Relaxed structures from a DFT study of the coincidence interface of Mo(110) with Al-terminated α-Al2O3(0001)

They can include metastable forms and reference structures, such as a clean host or a free molecule. Learned potentials proposed many of the starting structures, and made any amorphous part.

A slab (Al32Mo44O48), relaxed in r2SCAN with the first 124 atoms held:
124
Lattice="6.3667 5.1451 0 -5.4572 7.7176 0 0 0 29.8344" pbc="T T F"
Mo 3.558 5.888 7.327
Mo -0.998 11.042 7.329
Mo -0.083 0.747 7.327
Mo -0.988 3.311 7.325
Mo 1.743 3.305 7.325
Mo -1.893 5.891 7.32
Mo 0.839 5.888 7.336
Mo -2.803 8.468 7.329
Mo -0.077 8.469 7.337
Mo 2.663 8.467 7.328
Mo 1.743 11.046 7.325
Mo -2.801 4.601 9.443
Mo -0.061 4.602 9.449
Mo -3.725 7.18 9.448
Mo 0.828 9.75 9.448
Mo 0.833 2.035 9.465
Mo 2.654 4.608 9.474
Mo 5.371 4.612 9.458
Mo -0.979 7.182 9.455
Mo 1.747 7.173 9.464
Mo 4.477 7.178 9.467
Mo -1.903 9.753 9.468
Mo -1.848 5.913 11.621
Mo -0.098 0.755 11.729
Mo -0.96 3.295 11.722
Mo 1.712 3.336 11.734
Mo 0.852 5.871 11.74
Mo 3.553 5.895 11.723
Mo 2.638 8.43 11.675
Mo -2.826 8.473 11.718
Mo -0.05 8.471 11.725
Mo -0.998 11.029 11.711
Mo 1.715 11.057 11.686
Mo -2.777 4.639 13.592
Mo 5.309 4.62 13.827
Mo -3.732 7.118 13.828
Mo -0.983 7.121 13.781
Mo -1.914 9.727 13.802
Mo 0.841 2.033 13.936
Mo 2.655 4.578 13.868
Mo 1.803 7.176 13.916
Mo 0.872 9.766 13.906
Mo -0.041 4.625 14.016
Mo 4.48 7.271 13.958
Al 0.268 0.297 16.066
Al -2.54 4.191 16.076
Al -0.672 8.654 16.089
O 0.869 1.874 16.528
O -1.663 2.722 16.533
O 0.379 4.572 16.517
O 2.93 3.442 16.571
O 4.994 5.215 16.591
O 2.638 6.36 16.583
O -0.005 10.17 16.645
O -1.916 5.683 16.725
O -4.331 6.64 16.666
O 0.167 7.25 16.662
O -2.272 8.464 16.72
O 2.242 9.104 16.728
Al 2.01 4.823 17.168
Al -0.155 3.069 17.42
Al 4.481 3.707 17.444
Al -2.836 6.968 17.548
Al 1.694 7.613 17.508
Al 2.348 1.978 17.738
Al 4.149 6.511 17.692
Al -0.473 5.837 17.757
Al 1.443 10.357 17.793
O 3.463 4.91 18.622
O -0.675 1.676 18.725
O 1.337 3.32 18.676
O 1.153 5.988 18.653
O -0.977 4.206 18.755
O -1.421 7.076 18.847
O 3.115 7.713 18.811
O -3.696 8.13 18.79
O 0.849 8.687 18.829
O -1.591 10.046 18.8
O 0.369 11.618 18.794
O -3.441 5.537 18.854
Al 0.156 0.291 19.613
Al -2.573 4.133 19.636
Al -0.767 8.617 19.637
Al 2 4.774 19.774
Al -0.12 3.032 20.044
Al -2.83 6.869 20.11
Al 1.742 7.576 20.119
Al -0.969 11.329 20.087
O 0.75 1.667 20.944
O 5.113 5.193 20.921
O -1.672 2.907 20.997
O 2.883 3.574 20.983
O 0.584 4.532 20.977
O -1.971 5.493 21.004
O 2.558 6.143 20.969
O -4.408 6.775 21.019
O 0.169 7.383 21.022
O -2.138 8.405 20.977
O 2.411 9.059 20.99
O -0.146 9.983 20.997
Al 2.288 1.939 21.977
Al -0.439 5.809 22.003
Al 4.109 6.451 21.968
Al 1.387 10.311 22.007
Al 0.169 0.204 22.226
Al -2.548 4.076 22.255
Al 1.986 4.703 22.303
Al -0.73 8.569 22.254
O -0.805 1.416 23.112
O 1.49 3.192 23.125
O 3.502 5.048 23.149
O -1.239 7.071 23.138
O 3.307 7.703 23.114
O -3.789 8.274 23.135
O -1.714 9.794 23.132
O 0.578 11.575 23.125
O -1.045 4.403 23.162
O -3.526 5.288 23.159
O 1.02 5.929 23.162
O 0.765 8.914 23.171
Al -0.172 2.969 23.263
Al 4.386 3.623 23.316
Al -2.899 6.849 23.292
Al 1.651 7.489 23.308

A slab (Al32Mo44O48), relaxed in r2SCAN with the first 124 atoms held:
124
Lattice="6.3667 5.1451 0 -5.4572 7.7176 0 0 0 29.8344" pbc="T T F"
Mo 3.534 5.552 7.305
Mo -1.021 10.705 7.306
Mo -0.106 0.41 7.305
Mo -1.01 2.976 7.302
Mo 1.721 2.969 7.302
Mo -1.915 5.556 7.297
Mo 0.815 5.553 7.313
Mo -2.824 8.132 7.307
Mo -0.099 8.133 7.315
Mo 2.64 8.131 7.304
Mo 1.723 10.711 7.303
Mo 0.81 1.699 9.441
Mo -2.823 4.266 9.422
Mo -0.085 4.266 9.427
Mo -3.747 6.844 9.426
Mo -1.001 6.846 9.435
Mo 1.724 6.838 9.441
Mo 4.453 6.842 9.443
Mo -1.925 9.417 9.445
Mo 0.807 9.414 9.425
Mo -0.109 11.994 9.435
Mo 2.629 4.273 9.451
Mo -1.865 5.584 11.599
Mo 2.616 8.093 11.648
Mo -0.126 0.419 11.705
Mo -0.984 2.96 11.695
Mo 1.682 3.003 11.71
Mo 0.83 5.536 11.722
Mo 3.526 5.561 11.699
Mo -2.852 8.136 11.696
Mo -0.067 8.135 11.705
Mo -1.022 10.694 11.682
Mo 1.694 10.722 11.666
Mo -2.792 4.308 13.557
Mo 5.28 4.275 13.788
Mo -3.759 6.794 13.817
Mo -0.993 6.798 13.775
Mo -1.938 9.386 13.76
Mo 0.804 1.704 13.909
Mo 2.625 4.227 13.854
Mo 1.787 6.836 13.905
Mo 4.449 6.939 13.938
Mo 0.862 9.431 13.885
Mo -0.077 4.3 14.007
Al -2.657 3.929 16.046
Al -5.297 7.75 16.038
Al -0.786 8.395 16.069
O 0.764 1.608 16.506
O 2.822 3.192 16.536
O 0.268 4.304 16.477
O 2.524 6.11 16.54
O 4.593 7.608 16.511
O 4.889 4.961 16.579
O -4.444 6.375 16.641
O 0.046 6.982 16.631
O -0.125 9.91 16.635
O -2.034 5.418 16.704
O -2.385 8.204 16.701
O 2.118 8.843 16.688
Al 1.898 4.571 17.126
Al -0.263 2.806 17.393
Al -1.09 11.172 17.423
Al -2.951 6.707 17.525
Al 1.575 7.352 17.477
Al -0.59 5.573 17.73
Al 4.037 6.255 17.666
Al -3.22 9.436 17.713
Al 1.326 10.096 17.769
O 1.225 3.06 18.647
O 3.346 4.657 18.589
O 1.04 5.726 18.612
O -0.787 1.419 18.703
O -1.088 3.947 18.727
O -3.557 5.274 18.828
O -1.535 6.814 18.823
O 2.998 7.456 18.779
O -3.81 7.867 18.769
O 0.733 8.425 18.8
O -1.708 9.79 18.778
O 0.255 11.359 18.775
Al 0.041 0.032 19.588
Al -2.685 3.874 19.608
Al -0.882 8.356 19.61
Al 1.886 4.515 19.74
Al -0.233 2.772 20.017
Al -2.946 6.61 20.084
Al 1.629 7.321 20.093
Al -1.081 11.068 20.065
O 0.636 1.409 20.92
O 0.471 4.275 20.946
O 4.999 4.935 20.897
O 2.443 5.885 20.937
O -1.787 2.649 20.968
O 2.769 3.317 20.955
O -2.086 5.235 20.978
O -4.522 6.515 20.998
O 0.055 7.125 20.993
O -2.253 8.146 20.952
O 2.297 8.801 20.964
O -0.259 9.723 20.972
Al 3.995 6.194 21.94
Al -0.553 5.551 21.975
Al -3.283 9.398 21.951
Al 1.273 10.052 21.984
Al -2.662 3.818 22.228
Al -5.402 7.663 22.203
Al -0.844 8.311 22.228
Al 1.872 4.445 22.271
O 1.376 2.936 23.097
O -1.159 4.145 23.133
O 3.387 4.791 23.12
O 0.906 5.67 23.132
O 5.446 6.304 23.087
O -1.354 6.812 23.111
O 3.192 7.444 23.085
O -3.903 8.017 23.112
O 0.651 8.655 23.146
O -1.828 9.537 23.106
O 2.727 10.174 23.134
O 0.463 11.317 23.102
Al -0.285 2.711 23.236
Al -3.014 6.591 23.263
Al 1.537 7.23 23.283
Al -1.187 11.083 23.292

A slab (Al32Mo46O48), relaxed in r2SCAN with the first 126 atoms held:
126
Lattice="6.3667 5.1451 0 -5.4572 7.7176 0 0 0 29.8344" pbc="T T F"
Mo 4.521 6.297 6.536
Mo -0.035 11.432 6.537
Mo 0.872 1.134 6.539
Mo -0.028 3.722 6.536
Mo 2.706 3.737 6.539
Mo -3.685 6.277 6.527
Mo -0.939 6.292 6.536
Mo 1.801 6.311 6.525
Mo -1.854 8.863 6.54
Mo 0.875 8.868 6.529
Mo 3.608 8.863 6.533
Mo -0.945 2.437 8.66
Mo 1.787 2.434 8.668
Mo -1.854 5.01 8.656
Mo 0.873 4.999 8.664
Mo 3.6 5.004 8.657
Mo -2.754 7.588 8.665
Mo -0.027 7.577 8.659
Mo 2.693 7.576 8.663
Mo -0.935 10.149 8.659
Mo 1.794 10.154 8.666
Mo 0.883 12.727 8.661
Mo 0.878 1.169 10.9
Mo -0.031 3.746 10.9
Mo 2.695 3.697 10.908
Mo -3.67 6.282 10.91
Mo -0.931 6.297 10.883
Mo 1.785 6.292 10.898
Mo 4.519 6.302 10.902
Mo -1.854 8.838 10.899
Mo 0.881 8.861 10.916
Mo 3.613 8.874 10.914
Mo -0.043 11.439 10.888
Mo -0.982 2.431 13.105
Mo 1.773 2.441 13.075
Mo 3.5 4.933 13.133
Mo -1.86 5.034 13.087
Mo 0.818 4.985 13.055
Mo -2.706 7.638 13.064
Mo -0.01 7.587 13.072
Mo 2.697 7.593 13.117
Mo -0.886 10.134 13.13
Mo 1.846 10.151 13.104
Mo 0.926 12.767 13.095
Mo 4.375 6.118 15.059
Mo 0.056 11.559 15.068
Al -4.233 8.096 15.536
Al -2.736 3.95 15.836
Al -0.902 8.443 15.785
Al 1.899 4.516 15.872
O -4.576 6.475 16.394
O -2.58 8.163 16.403
O 0.282 4.381 16.507
O -2.079 5.431 16.487
O 2.582 6.077 16.503
O -0.007 7.097 16.459
O 4.529 7.678 16.495
O 2.059 8.887 16.549
O -0.277 9.982 16.535
O 0.685 1.652 16.567
O 2.733 3.164 16.592
O 4.783 4.962 16.701
Al -0.29 2.892 17.391
Al -3.041 6.634 17.428
Al 1.521 7.362 17.357
Al 4.176 3.452 17.57
Al -0.576 5.623 17.586
Al 1.21 10.06 17.742
Al 2.091 1.775 17.775
Al 3.934 6.203 17.916
O -1.158 4.008 18.642
O 0.959 5.953 18.637
O -0.87 1.435 18.731
O 1.105 3.019 18.741
O -3.62 5.306 18.673
O -1.616 6.865 18.651
O 2.933 7.513 18.709
O -3.877 7.856 18.662
O 0.661 8.512 18.673
O -1.801 9.763 18.713
O 0.196 11.332 18.733
O 3.38 4.639 18.783
Al -0.013 0.026 19.548
Al -2.738 3.919 19.535
Al -0.933 8.372 19.545
Al 1.743 4.565 19.569
Al -0.284 2.779 20.005
Al -3.004 6.659 20.001
Al 1.537 7.305 19.986
Al -1.192 11.148 20.087
O 0.57 1.405 20.9
O -1.861 2.683 20.91
O 0.39 4.322 20.877
O 4.948 4.962 20.892
O -2.16 5.27 20.863
O 2.372 5.919 20.893
O -4.586 6.543 20.906
O -0.045 7.181 20.889
O -2.329 8.173 20.871
O 2.219 8.831 20.859
O -0.343 9.759 20.904
O 2.684 3.31 20.957
Al 2.1 1.717 21.918
Al -0.627 5.579 21.889
Al 3.918 6.221 21.907
Al 1.197 10.078 21.899
Al 3.623 8.984 22.144
Al 1.801 4.476 22.178
Al -0.92 8.344 22.156
Al 0.898 12.847 22.165
O 0.825 5.702 23.05
O -1.426 6.836 23.021
O 3.121 7.485 23.031
O 2.654 10.204 23.038
O 0.389 11.337 23.034
O 1.292 2.977 23.058
O -1.245 4.185 23.05
O 3.305 4.824 23.077
O 5.376 6.345 23.057
O -3.968 8.034 23.072
O 0.585 8.676 23.057
O -1.895 9.554 23.064
Al -0.366 2.757 23.215
Al 4.19 3.395 23.23
Al -3.079 6.611 23.211
Al 1.468 7.252 23.208

A slab (Al32Mo47O48), relaxed in r2SCAN with the first 127 atoms held:
127
Lattice="6.3667 5.1451 0 -5.4572 7.7176 0 0 0 29.8344" pbc="T T F"
Mo 4.532 6.152 6.477
Mo -0.011 11.291 6.48
Mo 0.893 0.994 6.482
Mo -0.009 3.578 6.474
Mo 2.718 3.591 6.476
Mo -3.66 6.153 6.462
Mo -0.926 6.159 6.481
Mo 1.811 6.157 6.466
Mo -1.833 8.724 6.474
Mo 0.898 8.726 6.468
Mo 3.628 8.729 6.478
Mo -0.921 2.297 8.596
Mo 1.811 2.293 8.605
Mo -1.843 4.87 8.589
Mo 0.894 4.86 8.603
Mo 3.621 4.866 8.6
Mo -2.736 7.443 8.616
Mo -0.013 7.442 8.593
Mo 2.712 7.442 8.604
Mo -0.921 10.01 8.596
Mo 1.801 10.013 8.609
Mo 0.903 12.586 8.603
Mo 0.901 1.024 10.848
Mo -0.032 3.581 10.815
Mo -0.9 6.152 10.822
Mo 1.802 6.163 10.832
Mo 4.539 6.153 10.846
Mo 0.897 8.745 10.842
Mo 3.626 8.712 10.824
Mo -0.024 11.304 10.841
Mo 2.715 3.563 10.851
Mo -3.648 6.15 10.859
Mo -1.834 8.705 10.851
Mo 1.849 2.29 13.032
Mo -1.917 4.832 13.038
Mo 0.896 4.799 13.045
Mo 2.694 7.425 13.029
Mo 1.787 9.987 13.043
Mo -0.925 2.301 13.05
Mo 3.567 4.849 13.087
Mo -0.019 7.413 13.052
Mo -2.675 7.466 13.07
Mo -0.869 10.05 13.081
Mo 0.97 12.641 13.057
Mo -0.585 5.729 14.944
Mo 4.425 6.059 15.018
Mo 0.079 11.501 15.047
Al -4.235 8.094 15.52
Al -0.931 8.496 15.719
Al -2.743 3.951 15.759
Al 1.925 4.527 15.796
O -4.544 6.467 16.434
O 2.561 6.08 16.525
O -0.066 7.099 16.528
O 4.53 7.693 16.479
O -2.575 8.188 16.454
O 0.69 1.665 16.568
O 2.715 3.195 16.617
O 0.264 4.468 16.551
O -2.029 5.423 16.586
O 2.073 8.89 16.556
O -0.279 9.97 16.561
O 4.797 4.958 16.71
Al -0.31 2.872 17.397
Al 1.538 7.372 17.377
Al -3.048 6.676 17.47
Al 4.181 3.469 17.57
Al 1.225 10.078 17.734
Al 2.098 1.797 17.77
Al -0.6 5.59 17.869
Al 3.935 6.205 17.884
O -0.874 1.454 18.737
O 1.093 3.04 18.744
O -1.161 4.008 18.701
O -3.607 5.313 18.698
O 0.965 5.952 18.715
O -1.619 6.878 18.73
O 2.935 7.512 18.729
O -3.873 7.874 18.698
O 0.664 8.509 18.684
O -1.803 9.783 18.738
O 3.393 4.652 18.804
O 0.205 11.338 18.753
Al -0.02 0.039 19.555
Al -2.763 3.913 19.572
Al 1.777 4.549 19.613
Al -0.926 8.412 19.583
Al -0.284 2.785 20.03
Al -3.01 6.675 20.047
Al 1.539 7.303 20.017
Al -1.183 11.162 20.095
O 0.573 1.416 20.92
O -1.863 2.69 20.937
O 0.393 4.328 20.909
O 4.953 4.975 20.912
O -2.161 5.278 20.9
O 2.377 5.926 20.932
O -4.587 6.548 20.937
O -0.041 7.192 20.929
O -2.328 8.189 20.908
O 2.216 8.835 20.887
O -0.341 9.769 20.925
O 2.685 3.326 20.97
Al 2.103 1.729 21.941
Al -0.626 5.587 21.927
Al 3.922 6.231 21.934
Al 1.197 10.088 21.928
Al 1.804 4.489 22.21
Al 6.358 5.139 22.183
Al -0.921 8.352 22.191
Al 3.626 8.992 22.177
O 1.297 2.987 23.082
O -1.242 4.192 23.084
O 3.31 4.832 23.106
O 0.826 5.711 23.086
O 5.38 6.354 23.08
O -1.428 6.845 23.057
O 3.123 7.494 23.062
O -3.967 8.046 23.095
O 0.585 8.688 23.087
O -1.892 9.569 23.09
O 2.654 10.212 23.068
O 0.393 11.349 23.06
Al -0.36 2.765 23.242
Al -3.082 6.621 23.243
Al 1.469 7.263 23.232
Al 4.197 3.407 23.265

A slab (Al32Mo47O48), relaxed in r2SCAN with the first 127 atoms held:
127
Lattice="6.3667 5.1451 0 -5.4572 7.7176 0 0 0 29.8344" pbc="T T F"
Mo 4.967 5.969 6.524
Mo 0.41 11.109 6.543
Mo -2.305 3.415 6.525
Mo 0.425 3.392 6.515
Mo 3.138 3.393 6.525
Mo -3.216 5.976 6.514
Mo -0.484 5.973 6.53
Mo 2.247 5.959 6.536
Mo -4.121 8.534 6.523
Mo -1.4 8.539 6.528
Mo 1.327 8.539 6.53
Mo -0.497 2.104 8.625
Mo 2.246 2.115 8.649
Mo -1.405 4.684 8.636
Mo -5.028 7.248 8.639
Mo -2.302 7.243 8.65
Mo 1.331 4.694 8.659
Mo 4.056 4.686 8.669
Mo 0.413 7.266 8.652
Mo 3.142 7.253 8.651
Mo -0.492 9.827 8.658
Mo 2.241 9.818 8.671
Mo 0.418 3.404 10.828
Mo -4.131 8.518 10.816
Mo -2.287 3.373 10.883
Mo 3.121 3.362 10.948
Mo -3.195 5.944 10.925
Mo -0.485 5.988 10.922
Mo 2.233 5.986 10.863
Mo 4.997 6.002 10.884
Mo -1.422 8.544 10.903
Mo 1.332 8.563 10.907
Mo 0.393 11.119 10.853
Mo 4.047 4.798 13.041
Mo -4.984 7.192 13.018
Mo -1.407 4.47 13.091
Mo 0.386 7.209 13.116
Mo 3.141 7.249 13.058
Mo -2.33 7.508 13.148
Mo 2.267 9.77 13.072
Mo -0.429 9.855 13.106
Mo 0.636 2.065 13.192
Mo 1.354 4.663 13.152
Mo 2.829 2.708 14.329
Mo -0.621 5.67 14.928
Mo 5.081 6.27 14.851
Mo 0.211 11.386 15.061
Al -4.106 8.034 15.49
Al -0.877 8.442 15.736
Al -2.756 3.912 15.766
Al 1.854 4.719 15.846
O 2.747 3.209 16.401
O 4.786 4.981 16.543
O -4.519 6.457 16.458
O 4.564 7.665 16.454
O -2.538 8.189 16.54
O 0.703 1.616 16.556
O 0.246 4.453 16.603
O -2.039 5.413 16.589
O 2.498 6.125 16.634
O -0.052 7.07 16.567
O 2.084 8.894 16.616
O -0.258 9.942 16.61
Al -0.291 2.86 17.406
Al 1.523 7.386 17.434
Al 4.2 3.502 17.496
Al -3.036 6.639 17.502
Al 2.086 1.708 17.819
Al 3.936 6.232 17.77
Al 1.226 10.065 17.779
Al -0.598 5.585 17.878
O -0.877 1.443 18.702
O 1.116 3.022 18.713
O -1.159 3.99 18.718
O 3.385 4.639 18.72
O -3.607 5.303 18.734
O -3.882 7.85 18.722
O 0.658 8.507 18.724
O -1.811 9.794 18.703
O 0.198 11.355 18.729
O 0.939 5.948 18.772
O -1.624 6.863 18.757
O 2.941 7.51 18.755
Al 1.79 4.547 19.601
Al 6.325 5.185 19.553
Al -0.937 8.41 19.59
Al 3.605 9.035 19.59
Al -0.291 2.784 20.026
Al 1.538 7.287 20.039
Al -3.016 6.654 20.07
Al -1.187 11.156 20.059
O 0.567 1.408 20.905
O 2.683 3.323 20.941
O 0.393 4.312 20.908
O 4.943 4.967 20.895
O -2.164 5.265 20.924
O 2.384 5.907 20.934
O -4.598 6.534 20.946
O -2.333 8.184 20.907
O 2.213 8.822 20.911
O -0.35 9.767 20.915
O -1.859 2.679 20.954
O -0.042 7.185 20.959
Al 2.098 1.721 21.931
Al -0.628 5.575 21.939
Al 3.921 6.221 21.936
Al 1.19 10.079 21.934
Al 1.804 4.482 22.199
Al -0.927 8.34 22.198
Al 3.622 8.985 22.197
Al 0.895 12.843 22.177
O 1.296 2.976 23.066
O -1.244 4.181 23.102
O 3.308 4.819 23.1
O 0.828 5.699 23.088
O 5.38 6.34 23.076
O -1.435 6.838 23.073
O 3.117 7.48 23.072
O -3.971 8.038 23.087
O 0.575 8.685 23.099
O -1.901 9.563 23.084
O 2.646 10.204 23.087
O 0.387 11.341 23.062
Al -0.361 2.753 23.231
Al 1.459 7.256 23.232
Al 4.193 3.396 23.267
Al -3.09 6.613 23.259

A slab (Al32Mo47O48), relaxed in r2SCAN with the first 127 atoms held:
127
Lattice="6.3667 5.1451 0 -5.4572 7.7176 0 0 0 29.8344" pbc="T T F"
Mo 4.596 6.073 6.5
Mo 0.05 11.22 6.506
Mo 0.968 0.916 6.503
Mo 0.055 3.502 6.5
Mo 2.761 3.519 6.511
Mo -3.593 6.077 6.485
Mo -0.847 6.084 6.521
Mo 1.871 6.079 6.5
Mo 0.961 8.646 6.501
Mo 3.686 8.649 6.498
Mo -1.765 8.656 6.51
Mo -0.851 2.218 8.601
Mo 1.869 2.222 8.639
Mo -1.781 4.798 8.606
Mo 3.68 4.779 8.635
Mo -2.682 7.371 8.647
Mo 0.052 7.36 8.635
Mo 2.77 7.36 8.622
Mo -0.86 9.929 8.631
Mo 1.861 9.942 8.618
Mo 0.968 12.503 8.61
Mo 0.968 4.787 8.652
Mo 4.589 6.032 10.808
Mo -0.826 6.088 10.84
Mo 3.687 8.661 10.78
Mo 0.934 0.968 10.866
Mo -0.002 3.5 10.855
Mo 2.757 3.483 10.886
Mo -3.593 6.086 10.872
Mo -1.77 8.648 10.873
Mo 0.984 8.658 10.87
Mo 0.059 11.201 10.869
Mo 1.878 6.096 10.958
Mo -1.845 4.958 13.029
Mo 4.655 7.49 13.007
Mo 1.064 12.562 12.992
Mo 1.838 2.212 13.052
Mo 0.95 4.675 13.095
Mo 3.653 4.753 13.133
Mo -2.625 7.436 13.087
Mo 0.037 7.406 13.104
Mo 1.984 9.612 13.092
Mo -0.819 10.004 13.11
Mo 2.437 6.705 14.28
Mo -0.501 5.768 14.98
Mo 5.192 6.25 15.014
Mo 0.192 11.474 15.007
Al -4.06 8.003 15.45
Al -0.914 8.482 15.71
Al -2.719 3.949 15.76
Al 1.894 4.44 15.806
O 0.606 1.596 16.432
O 2.421 6.129 16.42
O -4.507 6.439 16.447
O 4.541 7.671 16.527
O -2.555 8.187 16.52
O 2.679 3.126 16.628
O 0.263 4.426 16.589
O 4.687 4.953 16.604
O -2.012 5.412 16.592
O -0.107 7.103 16.621
O 2.087 8.87 16.57
O -0.27 9.957 16.565
Al -0.297 2.853 17.432
Al 1.496 7.381 17.423
Al 4.179 3.463 17.522
Al -3.031 6.647 17.497
Al 1.224 10.077 17.728
Al 2.114 1.746 17.775
Al 3.93 6.209 17.781
Al -0.602 5.577 17.88
O -0.877 1.428 18.702
O 1.091 2.989 18.728
O -1.158 3.989 18.722
O 3.375 4.652 18.746
O -3.608 5.293 18.71
O 0.96 5.934 18.732
O 2.928 7.48 18.713
O -3.883 7.862 18.694
O 0.668 8.507 18.712
O -1.796 9.774 18.743
O 0.198 11.343 18.724
O -1.626 6.854 18.766
Al 6.333 5.171 19.542
Al 1.785 4.526 19.601
Al -0.928 8.399 19.593
Al 3.598 9.028 19.571
Al -0.291 2.765 20.035
Al 1.54 7.276 20.03
Al -3.011 6.649 20.064
Al -1.184 11.141 20.065
O 0.567 1.394 20.912
O -1.869 2.664 20.934
O 2.683 3.311 20.948
O 0.394 4.303 20.903
O 4.947 4.954 20.896
O -2.165 5.254 20.916
O 2.379 5.901 20.931
O -4.593 6.525 20.934
O -0.04 7.173 20.943
O -2.331 8.171 20.915
O 2.217 8.809 20.892
O -0.343 9.756 20.926
Al 2.101 1.709 21.934
Al -0.627 5.564 21.932
Al 3.921 6.208 21.929
Al 1.195 10.068 21.928
Al 1.805 4.47 22.199
Al -0.924 8.33 22.199
Al 3.626 8.971 22.182
Al 0.899 12.834 22.172
O 1.298 2.966 23.07
O -1.24 4.165 23.088
O 3.311 4.809 23.097
O 0.828 5.687 23.085
O 5.38 6.331 23.072
O -1.43 6.824 23.068
O 3.122 7.47 23.063
O -3.97 8.025 23.089
O 0.583 8.669 23.093
O -1.896 9.552 23.088
O 2.651 10.19 23.073
O 0.394 11.331 23.058
Al -0.357 2.739 23.243
Al -3.086 6.6 23.249
Al 1.466 7.241 23.232
Al -1.259 11.104 23.257

A slab (Al32Mo48O48), relaxed in r2SCAN with the first 128 atoms held:
128
Lattice="6.3667 5.1451 0 -5.4572 7.7176 0 0 0 29.8344" pbc="T T F"
Mo 4.465 6.008 6.369
Mo -0.086 11.147 6.38
Mo 0.826 0.851 6.371
Mo -0.077 3.437 6.373
Mo 2.643 3.431 6.368
Mo -3.726 6.007 6.359
Mo -0.997 6.019 6.377
Mo 1.737 6.009 6.371
Mo -1.903 8.574 6.374
Mo 0.821 8.585 6.364
Mo 3.553 8.594 6.373
Mo 1.747 2.148 8.502
Mo -0.994 2.152 8.47
Mo -1.915 4.728 8.49
Mo 0.828 4.726 8.494
Mo 3.549 4.719 8.503
Mo -2.804 7.297 8.516
Mo -0.087 7.301 8.503
Mo 2.632 7.301 8.492
Mo -0.988 9.865 8.498
Mo 1.728 9.873 8.508
Mo 0.838 12.436 8.491
Mo 0.827 0.869 10.729
Mo -0.079 3.445 10.683
Mo 2.655 3.42 10.749
Mo -0.969 6.007 10.746
Mo 4.448 5.976 10.68
Mo 3.543 8.588 10.71
Mo -3.712 6.006 10.769
Mo 1.727 6.029 10.755
Mo -1.901 8.562 10.765
Mo 0.829 8.611 10.764
Mo -0.092 11.153 10.754
Mo -1.065 2.138 12.765
Mo 2.579 7.277 12.949
Mo 1.819 2.138 12.986
Mo 0.854 4.633 12.99
Mo -1.956 4.694 12.996
Mo 3.536 4.734 12.983
Mo -2.732 7.344 12.997
Mo -0.086 7.3 12.975
Mo 1.763 9.869 12.981
Mo -0.919 9.951 13.035
Mo 0.926 12.492 12.96
Mo -0.13 2.969 14.81
Mo -0.612 5.764 14.921
Mo 4.401 6.034 14.976
Mo 0.045 11.472 14.998
Al -4.216 8.076 15.433
Al -2.798 4.061 15.654
Al 2.012 4.553 15.727
Al -0.943 8.53 15.651
O -1.746 2.675 16.341
O -4.546 6.494 16.428
O 0.647 1.72 16.509
O 0.305 4.444 16.534
O 2.587 6.114 16.511
O -0.069 7.121 16.51
O -2.593 8.24 16.457
O -2.031 5.469 16.584
O 2.096 8.919 16.568
O -0.276 9.969 16.573
O 2.71 3.226 16.653
O 4.773 4.977 16.717
Al 1.538 7.403 17.344
Al -0.35 2.864 17.536
Al -3.058 6.717 17.455
Al 4.202 3.468 17.561
Al 2.115 1.82 17.742
Al 1.231 10.105 17.711
Al -0.612 5.631 17.837
Al 3.895 6.142 17.909
O -0.902 1.469 18.728
O -1.169 4.038 18.711
O -3.611 5.343 18.702
O 0.96 5.952 18.698
O -1.627 6.904 18.73
O 2.945 7.514 18.709
O -3.892 7.912 18.682
O 0.672 8.515 18.686
O -1.804 9.798 18.749
O 1.076 3.029 18.767
O 3.378 4.641 18.826
O 0.202 11.355 18.759
Al -0.023 0.044 19.556
Al -2.78 3.932 19.562
Al 1.759 4.557 19.618
Al -0.925 8.426 19.574
Al -3.011 6.687 20.04
Al 1.531 7.313 19.999
Al -0.287 2.799 20.087
Al 4.262 3.448 20.094
O 0.563 1.422 20.93
O -1.874 2.697 20.942
O 0.385 4.338 20.919
O 4.945 4.986 20.913
O -2.166 5.29 20.904
O 2.366 5.937 20.93
O -4.589 6.565 20.937
O -0.043 7.2 20.93
O -2.335 8.199 20.912
O 2.213 8.843 20.88
O -0.346 9.779 20.928
O 2.675 3.332 20.985
Al -0.634 5.6 21.932
Al 3.913 6.239 21.937
Al 1.192 10.099 21.924
Al 2.098 1.735 21.951
Al 1.797 4.496 22.22
Al 6.349 5.15 22.186
Al -0.927 8.363 22.187
Al 3.62 9.002 22.175
O 1.285 2.994 23.093
O -1.249 4.199 23.089
O 3.304 4.842 23.111
O 0.819 5.719 23.091
O 5.372 6.364 23.087
O -1.433 6.857 23.06
O 3.115 7.504 23.062
O -3.976 8.056 23.102
O 0.579 8.701 23.085
O -1.898 9.576 23.096
O 2.648 10.221 23.065
O 0.387 11.358 23.059
Al -3.088 6.631 23.235
Al 1.46 7.273 23.221
Al -0.37 2.773 23.277
Al 4.191 3.415 23.262
